Relaxed structures: Im-3m Nb(110) on Fm-3m CaF2(111)

8 cells of Nb(110) on 5 of CaF2(111), with [001] along [1-21]; the film is strained by +3.0% and +0.9% in the plane and −3.0% along its normal. The learned potential PET-MAD placed the film on the substrate, for up to three pairs of terminations. DFT then relaxed up to 6 Å on each side of the interface, with the rest of the substrate held and the rest of the film rigid, and the same atoms of each slab alone.

The interface (Ca30F60Nb40), relaxed in r2SCAN+rVV10:
130
Lattice="0 6.6465 0 -9.5934 -3.3233 0 0 0 43.2" pbc="T T F"
F -9.589 -3.321 7.296
F -7.67 0.002 7.296
F -3.833 0.002 7.296
F -5.752 3.325 7.296
F -1.914 3.325 7.296
Ca -7.673 -2.217 8.105
Ca -9.591 1.106 8.105
Ca -5.754 1.106 8.105
Ca -1.917 1.106 8.105
Ca -3.835 4.429 8.105
F -9.589 -1.108 8.895
F -5.752 -1.108 8.895
F -7.67 2.216 8.895
F -3.833 2.216 8.895
F -1.914 5.539 8.895
F -7.674 -2.216 10.438
F -5.756 1.107 10.438
F -1.918 1.107 10.438
F -3.837 4.43 10.438
F 0 4.43 10.438
Ca -5.76 -1.108 11.222
Ca -7.678 2.215 11.222
Ca -3.841 2.215 11.222
Ca -0.004 2.215 11.222
Ca -1.922 5.538 11.222
F -7.675 -0.002 12.01
F -3.837 -0.002 12.01
F -5.756 3.322 12.01
F -1.919 3.322 12.01
F 0 6.645 12.01
F -5.756 -1.108 13.581
F -7.675 2.215 13.581
F -3.837 2.216 13.581
F 0 2.215 13.581
F -1.919 5.539 13.581
Ca -7.675 0 14.365
Ca -3.837 0 14.365
Ca 0 0 14.365
Ca -5.756 3.323 14.365
Ca -1.919 3.323 14.365
F -7.675 -2.216 15.148
F -5.756 1.108 15.148
F -1.919 1.108 15.148
F -3.837 4.431 15.148
F 0 4.431 15.148
F -7.675 0 16.715
F -3.837 0 16.715
F 0 0 16.715
F -5.756 3.323 16.715
F -1.919 3.323 16.715
Ca -7.675 -2.216 17.498
Ca -5.756 1.108 17.498
Ca -1.919 1.108 17.498
Ca -3.837 4.431 17.498
Ca 0 4.431 17.498
F -5.756 -1.108 18.281
F -7.675 2.215 18.281
F -3.837 2.216 18.281
F 0 2.215 18.281
F -1.919 5.539 18.281
F -7.671 -2.217 19.841
F -9.588 1.111 19.845
F -5.757 1.12 19.845
F -1.922 1.107 19.847
F -3.836 4.426 19.843
Ca -9.576 -1.102 20.626
Ca -5.762 -1.094 20.632
Ca -7.673 2.211 20.627
Ca -3.831 2.209 20.624
Ca -1.931 5.54 20.62
F -7.662 -0.009 21.419
F -3.868 -0.018 21.414
F -0.005 0.01 21.395
F -1.893 3.319 21.406
F -5.749 3.358 21.41
F -7.663 2.181 22.937
F -3.819 2.174 22.928
F -1.962 5.562 22.938
F -9.524 -1.092 22.997
F -5.793 -1.057 23.064
Ca -0.041 0.004 23.715
Ca -1.892 3.32 23.734
Ca -5.728 3.355 23.718
Ca -7.684 0.044 23.838
Ca -3.829 0.007 23.801
F -1.878 1.139 24.541
F -3.795 4.316 24.527
F -0.073 4.53 24.515
F -7.7 -2.472 24.638
F -5.714 1.273 24.593
Nb -5.577 1.706 26.834
Nb -7.889 3.533 26.85
Nb -0.809 1.799 27.027
Nb -3.279 3.477 26.979
Nb -0.64 5.091 26.959
Nb -5.531 -1.562 27.107
Nb -3.084 0.143 27.165
Nb -7.965 0.153 27.229
Nb -7.947 -1.545 29.211
Nb -5.536 0.118 29.201
Nb -0.722 0.138 29.18
Nb -7.931 1.817 29.216
Nb -3.176 1.794 29.213
Nb -5.558 3.436 29.192
Nb -0.772 3.46 29.183
Nb -3.14 5.101 29.2
Nb -5.546 -1.538 31.457
Nb -7.944 0.124 31.457
Nb -3.147 0.124 31.457
Nb -5.546 1.786 31.457
Nb -0.749 1.786 31.457
Nb -7.944 3.447 31.457
Nb -3.147 3.447 31.457
Nb -0.749 5.109 31.457
Nb -7.944 -1.54 33.746
Nb -5.546 0.121 33.746
Nb -0.749 0.121 33.746
Nb -7.944 1.783 33.746
Nb -3.148 1.783 33.746
Nb -5.546 3.444 33.746
Nb -0.749 3.445 33.746
Nb -3.148 5.106 33.746
Nb -5.544 -1.546 35.912
Nb -7.942 0.116 35.912
Nb -3.146 0.116 35.912
Nb -5.544 1.778 35.912
Nb -0.747 1.778 35.912
Nb -7.942 3.439 35.912
Nb -3.146 3.439 35.912
Nb -0.747 5.101 35.912

The strained slab of Im-3m Nb(110) alone (Nb40), relaxed in r2SCAN+rVV10:
40
Lattice="0 6.6465 0 -9.5934 -3.3233 0 0 0 22.4" pbc="T T F"
Nb -5.529 -1.492 6.788
Nb -7.927 0.169 6.788
Nb -3.13 0.169 6.788
Nb -5.529 1.831 6.788
Nb -0.732 1.831 6.788
Nb -7.927 3.493 6.788
Nb -3.13 3.493 6.788
Nb -0.732 5.154 6.788
Nb -7.926 -1.49 8.935
Nb -5.528 0.172 8.935
Nb -0.731 0.172 8.935
Nb -7.926 1.833 8.935
Nb -3.13 1.833 8.935
Nb -5.528 3.495 8.935
Nb -0.731 3.495 8.935
Nb -3.13 5.156 8.935
Nb -5.528 -1.488 11.198
Nb -7.927 0.174 11.198
Nb -3.13 0.174 11.198
Nb -5.528 1.835 11.198
Nb -0.731 1.835 11.198
Nb -7.927 3.497 11.198
Nb -3.13 3.497 11.198
Nb -0.731 5.158 11.198
Nb -7.927 -1.491 13.487
Nb -5.528 0.171 13.487
Nb -0.732 0.171 13.487
Nb -7.927 1.832 13.487
Nb -3.13 1.832 13.487
Nb -5.528 3.494 13.487
Nb -0.732 3.494 13.487
Nb -3.13 5.156 13.487
Nb -5.526 -1.496 15.653
Nb -7.925 0.165 15.653
Nb -3.128 0.165 15.653
Nb -5.526 1.827 15.653
Nb -0.73 1.827 15.653
Nb -7.925 3.489 15.653
Nb -3.128 3.489 15.653
Nb -0.73 5.15 15.653
